Relaxed surfaces of La3Ni26 (P-3m1)

Miller indices refer to the conventional cell with roughly a = 4.9 Å, c = 17.8 Å. A slab's termination, or an adsorbate's site, needn't be the most stable one. Unless it was free, the lattice is the bulk crystal's, which may come from another functional.

A (10-11) slab (9 La and 78 Ni atoms, net moment 43.6 μB), relaxed in r2SCAN with the first 31 atoms held:
87
Lattice="4.9412 0 0 2.4706 18.1804 0 0 0 28.1157" pbc="T T F"
Ni 4.941 12.023 11.979
Ni 4.941 18.082 11.978
Ni 3.697 9.94 12.214
Ni 6.186 9.94 12.214
Ni 2.471 7.879 12.443
La 4.941 1.962 12.478
Ni 4.941 7.879 12.455
Ni 1.225 5.765 12.671
Ni 3.716 5.765 12.671
Ni 2.471 3.704 12.91
Ni 4.941 15.833 12.902
Ni 3.707 13.747 13.13
Ni 6.176 13.747 13.13
Ni 2.471 11.695 13.367
Ni 2.471 1.449 13.821
Ni 3.705 17.578 14.059
Ni 6.177 17.578 14.059
Ni 2.471 9.44 14.278
Ni 2.471 15.492 14.287
Ni 1.225 7.379 14.518
Ni 3.716 7.379 14.518
Ni 2.471 5.265 14.745
Ni 4.941 5.265 14.733
La 4.941 11.182 14.711
Ni 1.245 3.204 14.975
Ni 3.697 3.204 14.975
Ni 4.941 1.121 15.209
Ni 2.471 13.243 15.211
La 4.941 15.159 15.674
Ni 2.471 11.016 16.138
Ni 2.471 17.075 16.137
Ni 2.471 12.883 8.016
Ni 3.691 10.808 8.111
Ni 6.191 10.808 8.111
La 2.471 3.402 8.346
Ni 4.941 8.771 8.346
Ni 2.471 8.791 8.373
Ni 1.24 6.711 8.577
Ni 3.701 6.711 8.577
Ni 4.941 12.724 8.797
Ni 4.941 4.713 8.872
Ni 3.681 14.718 8.968
Ni 6.201 14.718 8.968
Ni 2.471 16.781 8.965
Ni 4.941 2.442 9.685
Ni 4.941 16.579 9.736
Ni 1.223 0.425 9.914
Ni 3.718 0.425 9.914
Ni 4.941 10.491 10.099
Ni 1.244 8.396 10.381
Ni 3.697 8.396 10.381
Ni 2.471 6.257 10.592
Ni 4.941 6.287 10.634
La 2.471 12.218 10.562
Ni 1.221 4.199 10.846
Ni 3.72 4.199 10.846
Ni 2.471 2.164 10.935
Ni 4.941 14.271 10.981
La 2.471 16.169 11.528
Ni 1.227 8.962 16.354
Ni 3.714 8.962 16.354
La 2.471 0.936 16.64
Ni 2.471 6.889 16.601
Ni 4.941 6.861 16.555
Ni 1.242 4.741 16.805
Ni 3.7 4.741 16.805
Ni 4.941 2.636 17.098
Ni 2.471 14.798 17.104
Ni 3.685 12.714 17.314
Ni 6.198 12.714 17.314
Ni 4.941 10.674 17.587
Ni 3.697 16.563 18.19
Ni 6.185 16.563 18.19
Ni 4.941 0.4 18.338
Ni 4.941 8.396 18.321
Ni 4.941 14.449 18.48
Ni 1.243 6.395 18.616
Ni 3.698 6.395 18.616
Ni 2.471 4.301 18.803
Ni 4.941 4.337 18.841
La 2.471 9.847 18.877
Ni 1.246 2.277 19.094
Ni 3.695 2.277 19.094
Ni 2.471 0.171 19.263
Ni 4.941 12.24 19.291
La 2.471 14.19 19.794
Ni 4.941 16.162 20.105

A (10-11) slab (9 La and 78 Ni atoms, net moment 43.8 μB), relaxed in r2SCAN with the first 29 atoms held:
87
Lattice="4.9412 0 0 2.4706 18.1804 0 0 0 27.654" pbc="T T F"
La 4.941 17.173 11.979
Ni 4.941 0.909 12.442
Ni 2.471 13.03 12.443
Ni 3.715 10.948 12.678
Ni 6.167 10.948 12.678
La 2.471 2.97 12.942
Ni 2.471 8.886 12.919
Ni 4.941 8.886 12.907
Ni 1.245 6.772 13.135
Ni 3.696 6.772 13.135
Ni 4.941 4.711 13.375
Ni 2.471 16.84 13.366
Ni 3.705 14.754 13.594
Ni 6.177 14.754 13.594
Ni 4.941 12.702 13.832
Ni 4.941 2.456 14.285
Ni 1.236 0.405 14.523
Ni 3.705 0.405 14.523
Ni 4.941 10.448 14.742
Ni 4.941 16.499 14.751
Ni 1.245 8.387 14.982
Ni 3.696 8.387 14.982
Ni 2.471 6.273 15.198
Ni 4.941 6.273 15.21
La 2.471 12.189 15.175
Ni 1.226 4.211 15.439
Ni 3.715 4.211 15.439
Ni 2.471 2.129 15.674
Ni 4.941 14.25 15.675
La 2.471 18.098 7.941
Ni 2.471 1.864 8.376
Ni 4.941 13.937 8.478
Ni 3.717 11.848 8.563
Ni 6.166 11.848 8.563
La 4.941 4.295 8.752
Ni 2.471 9.802 8.808
Ni 4.941 9.834 8.843
Ni 1.228 7.745 9.039
Ni 3.714 7.745 9.039
Ni 2.471 13.774 9.242
Ni 4.941 17.837 9.223
Ni 2.471 5.748 9.327
Ni 3.733 15.775 9.435
Ni 6.15 15.775 9.435
Ni 2.471 3.474 10.064
Ni 1.219 1.434 10.342
Ni 3.722 1.434 10.342
Ni 2.471 11.517 10.553
Ni 2.471 17.522 10.555
Ni 3.713 9.412 10.845
Ni 6.169 9.412 10.845
La 4.941 13.22 11.008
Ni 2.471 7.292 11.097
Ni 4.941 7.265 11.055
Ni 1.245 5.194 11.294
Ni 3.696 5.194 11.294
Ni 4.941 3.156 11.437
Ni 2.471 15.228 11.456
La 2.471 16.152 16.129
Ni 4.941 11.995 16.67
Ni 4.941 18.056 16.662
Ni 3.691 9.961 16.822
Ni 6.191 9.961 16.822
Ni 2.471 7.862 17.02
La 4.941 1.922 17.093
Ni 4.941 7.897 17.06
Ni 1.227 5.749 17.271
Ni 3.715 5.749 17.271
Ni 2.471 3.65 17.555
Ni 3.729 13.72 17.754
Ni 6.153 13.72 17.754
Ni 4.941 15.767 17.876
Ni 2.471 11.671 18.053
Ni 3.676 17.598 18.672
Ni 6.206 17.598 18.672
Ni 2.471 9.407 18.793
Ni 2.471 15.516 18.78
Ni 2.471 1.413 18.865
Ni 1.227 7.423 19.076
Ni 3.715 7.423 19.076
Ni 4.941 5.345 19.277
Ni 2.471 5.367 19.308
La 4.941 10.853 19.338
Ni 1.22 3.33 19.541
Ni 3.721 3.33 19.541
Ni 4.941 1.25 19.65
Ni 2.471 13.348 19.662

A (10-10) slab (9 La and 78 Ni atoms, net moment 43.7 μB), relaxed in r2SCAN with the first 36 atoms held:
87
Lattice="4.9412 0 0 0 17.6696 0 0 0 28.4989" pbc="T T F"
La 2.471 0 12.11
Ni 0 1.971 12.109
La 2.471 4.092 12.11
Ni 0 5.886 12.12
Ni 0 11.783 12.099
La 2.471 13.578 12.11
Ni 0 15.698 12.111
Ni 1.245 9.837 12.817
Ni 3.696 9.837 12.817
Ni 0 0.003 13.536
Ni 0 3.909 13.536
Ni 0 7.836 13.536
Ni 2.471 7.833 13.525
Ni 0 13.752 13.536
Ni 1.236 1.971 14.25
Ni 3.705 1.971 14.25
Ni 1.226 5.886 14.244
Ni 3.715 5.886 14.244
Ni 1.234 15.698 14.249
Ni 3.707 15.698 14.249
Ni 1.245 11.783 14.255
Ni 3.697 11.783 14.255
Ni 2.471 3.917 14.963
Ni 0 9.837 14.974
Ni 2.471 9.834 14.963
Ni 2.471 13.76 14.963
Ni 2.471 17.667 14.963
Ni 1.225 7.833 15.682
Ni 3.716 7.833 15.682
La 0 0 16.389
Ni 2.471 1.971 16.388
La 0 4.092 16.389
Ni 2.471 5.886 16.4
Ni 2.471 11.783 16.378
La 0 13.578 16.389
Ni 2.471 15.698 16.39
La 0 13.54 7.915
Ni 2.471 11.741 8.021
Ni 1.223 9.82 8.616
Ni 3.718 9.82 8.616
Ni 0 7.868 9.304
Ni 2.471 7.884 9.304
Ni 2.471 13.766 9.268
Ni 2.471 3.947 9.491
Ni 2.471 17.655 9.455
Ni 1.229 5.937 9.934
Ni 3.712 5.937 9.934
Ni 1.256 1.966 10.028
Ni 3.685 1.966 10.028
Ni 1.204 11.795 9.987
Ni 3.737 11.795 9.987
Ni 1.255 15.667 9.984
Ni 3.686 15.667 9.984
Ni 0 3.939 10.332
Ni 0 17.649 10.302
Ni 0 13.759 10.64
Ni 0 9.836 10.728
Ni 2.471 9.86 10.719
Ni 1.254 7.82 11.419
Ni 3.687 7.82 11.419
Ni 1.217 9.85 17.082
Ni 3.724 9.85 17.082
Ni 0 7.804 17.782
Ni 2.471 7.832 17.773
Ni 2.471 0.017 17.861
Ni 2.471 3.892 17.868
Ni 2.471 13.733 18.089
Ni 1.267 5.86 18.515
Ni 3.675 5.86 18.515
Ni 1.242 15.722 18.495
Ni 3.699 15.722 18.495
Ni 1.251 1.969 18.567
Ni 3.69 1.969 18.567
Ni 1.243 11.759 18.559
Ni 3.698 11.759 18.559
Ni 0 13.753 19.119
Ni 0 9.806 19.185
Ni 2.471 9.813 19.188
Ni 0 0.019 19.29
Ni 0 3.907 19.294
Ni 1.25 7.866 19.875
Ni 3.692 7.866 19.875
Ni 0 5.963 20.482
Ni 0 15.66 20.468
Ni 0 1.975 20.599
La 2.471 17.584 20.633
La 2.471 4.182 20.692

A (0001) slab (3 La and 26 Ni atoms, net moment 14.6 μB), relaxed in r2SCAN with the first 9 atoms held:
29
Lattice="4.9412 0 0 -2.4706 4.2792 0 0 0 31.3629" pbc="T T F"
La 0 0 13.706
Ni 2.471 1.426 13.704
Ni 0 2.853 13.709
Ni 2.471 0.001 15.677
Ni 1.236 2.139 15.677
Ni 3.705 2.139 15.677
Ni 2.471 1.426 17.623
Ni 0 2.853 17.615
La 0 0 17.798
Ni 2.471 0.001 7.853
Ni 1.236 2.139 7.853
Ni 3.705 2.139 7.853
La 0 0 9.638
Ni 2.471 1.426 9.786
Ni 0 2.853 9.787
Ni 2.471 0 11.732
Ni -1.235 2.14 11.732
Ni 1.235 2.14 11.732
Ni -1.229 2.144 19.599
Ni 1.229 2.144 19.599
Ni 0 4.271 19.599
Ni 1.221 0.705 21.54
Ni 3.72 0.705 21.54
Ni 0 2.853 21.543
Ni 2.471 2.87 21.54
Ni 0 1.423 23.522
Ni 2.471 1.426 23.522
Ni -1.238 3.568 23.522
Ni 1.238 3.568 23.522

A (10-13) slab (9 La and 78 Ni atoms, net moment 44.2 μB), relaxed in r2SCAN with the first 33 atoms held:
87
Lattice="4.9412 0 0 2.4706 21.8408 0 0 0 27.1774" pbc="T T F"
Ni 1.225 2.512 11.87
Ni 3.716 2.512 11.87
Ni 3.707 14.632 11.868
Ni 6.176 14.632 11.868
Ni 2.471 4.509 12.433
La 2.471 11.78 12.44
Ni 2.471 16.619 12.43
Ni 2.471 19.051 12.446
Ni 2.471 6.94 12.45
Ni 1.234 8.928 13.012
Ni 3.707 8.928 13.012
Ni 3.716 21.048 13.01
Ni 6.166 21.048 13.01
La 4.941 5.954 13.497
Ni 2.471 1.244 13.615
Ni 4.941 1.248 13.604
Ni 4.941 10.943 13.595
Ni 4.941 13.375 13.598
Ni 4.941 15.787 13.588
Ni 1.226 3.242 14.177
Ni 3.715 3.242 14.177
Ni 3.697 17.803 14.164
Ni 6.186 17.803 14.164
Ni 2.471 7.669 14.744
Ni 2.471 10.101 14.746
Ni 2.471 19.796 14.738
Ni 4.941 19.8 14.726
Ni 2.471 5.257 14.753
La 2.471 15.09 14.845
Ni 3.705 12.117 15.33
Ni 6.177 12.117 15.33
Ni 3.716 21.837 15.332
Ni 6.166 21.837 15.332
Ni 2.471 12.709 7.952
Ni 2.471 15.11 7.96
Ni 2.471 10.31 8.056
La 2.471 20.605 8.145
Ni 3.713 17.137 8.461
Ni 6.169 17.137 8.461
Ni 4.941 9.868 8.622
La 4.941 14.319 8.85
Ni 4.941 19.111 8.965
Ni 4.941 21.542 9.107
Ni 1.233 1.681 9.582
Ni 3.708 1.681 9.582
Ni 3.701 11.527 9.631
Ni 6.181 11.527 9.631
La 2.471 8.438 10.003
Ni 2.471 18.402 10.014
Ni 2.471 13.539 10.131
Ni 2.471 3.684 10.161
Ni 4.941 3.695 10.186
Ni 2.471 15.935 10.155
Ni 3.722 20.288 10.73
Ni 6.16 20.288 10.73
Ni 1.215 5.662 10.76
Ni 3.726 5.662 10.76
Ni 4.941 10.113 11.185
Ni 2.471 0.466 11.323
Ni 4.941 0.457 11.264
Ni 4.941 7.685 11.32
Ni 4.941 12.638 11.329
La 4.941 17.573 11.364
Ni 4.941 2.036 15.897
Ni 4.941 4.493 15.879
Ni 4.941 16.454 15.912
La 4.941 9.286 16.037
Ni 4.941 13.904 16.246
Ni 1.229 6.451 16.401
Ni 3.712 6.451 16.401
Ni 3.702 18.514 16.432
Ni 6.18 18.514 16.432
Ni 2.471 8.487 16.928
Ni 2.471 10.921 16.943
La 2.471 3.305 16.968
Ni 2.471 13.371 16.97
Ni 2.471 20.582 17.027
Ni 4.941 20.59 17.006
Ni 1.208 0.743 17.608
Ni 3.733 0.743 17.608
Ni 3.689 15.381 17.626
Ni 6.193 15.381 17.626
Ni 2.471 17.362 18.126
Ni 4.941 17.37 18.172
Ni 3.706 19.371 18.702
Ni 6.176 19.371 18.702
Ni 4.941 21.363 19.186
